Relaxed crystal structures

Cs3IO5 (Cmcm), relaxed in r2SCAN:
{"group": "Cmcm", "cell": {"a": 9.694, "b": 8.819, "c": 9.32}, "sites": [["Cs", "4c", 0, 0.2009, 0.25], ["Cs", "8e", 0.271, 0, 0], ["I", "4c", 0, 0.7415, 0.25], ["O", "4c", 0, 0.5339, 0.25], ["O", "8f", 0, 0.1685, 0.5722], ["O", "8g", 0.1921, 0.7481, 0.25]]}

Cs2PbI2Cl2 (I4/mmm), relaxed in r2SCAN:
{"group": "I4/mmm", "cell": {"a": 5.698, "c": 19.191}, "sites": [["Pb", "2a", 0, 0, 0], ["Cl", "4c", 0, 0.5, 0], ["I", "4e", 0, 0, 0.1676], ["Cs", "4e", 0, 0, 0.3702]]}

Cs2AuO2I (Cmcm), relaxed in r2SCAN:
{"group": "Cmcm", "cell": {"a": 5.192, "b": 29.845, "c": 5.97}, "sites": [["Au", "4c", 0, 0.0012, 0.25], ["Cs", "4c", 0, 0.4266, 0.25], ["Cs", "4c", 0, 0.1752, 0.25], ["I", "4c", 0, 0.3029, 0.25], ["O", "8f", 0, 0.0449, -0.0039]]}

Cs2AuO2I (P21/m), relaxed in r2SCAN:
{"group": "P2_1/m", "cell": {"a": 7.237, "b": 6.016, "c": 9.666, "beta": 98.16}, "sites": [["Au", "2e", -0.003, 0.25, -0.0033], ["Cs", "2e", 0.5489, 0.75, 0.1413], ["Cs", "2e", 0.1997, 0.25, 0.3409], ["I", "2e", 0.7109, 0.25, 0.4032], ["O", "4f", 0.1822, 0.0039, 0.0487]]}

Cs3PtO3I (P63/m), relaxed in r2SCAN:
{"group": "P6_3/m", "cell": {"a": 10.307, "c": 5.532}, "sites": [["Pt", "2b", 0, 0, 0], ["I", "2c", "1/3", "2/3", 0.25], ["Cs", "6h", 0.3488, 0.282, 0.25], ["O", "6h", 0.8413, 0.8707, 0.25]]}

Cs3ThO3I (P63/m), relaxed in r2SCAN:
{"group": "P6_3/m", "cell": {"a": 10.315, "c": 6.398}, "sites": [["Th", "2b", 0, 0, 0], ["I", "2c", "1/3", "2/3", 0.25], ["Cs", "6h", 0.3682, 0.302, 0.25], ["O", "6h", 0.8244, 0.85, 0.25]]}

Cs3PbO3I (P63/m), relaxed in r2SCAN:
{"group": "P6_3/m", "cell": {"a": 10.388, "c": 5.799}, "sites": [["Pb", "2b", 0, 0, 0], ["I", "2c", "1/3", "2/3", 0.25], ["Cs", "6h", 0.359, 0.2918, 0.25], ["O", "6h", 0.8255, 0.8559, 0.25]]}
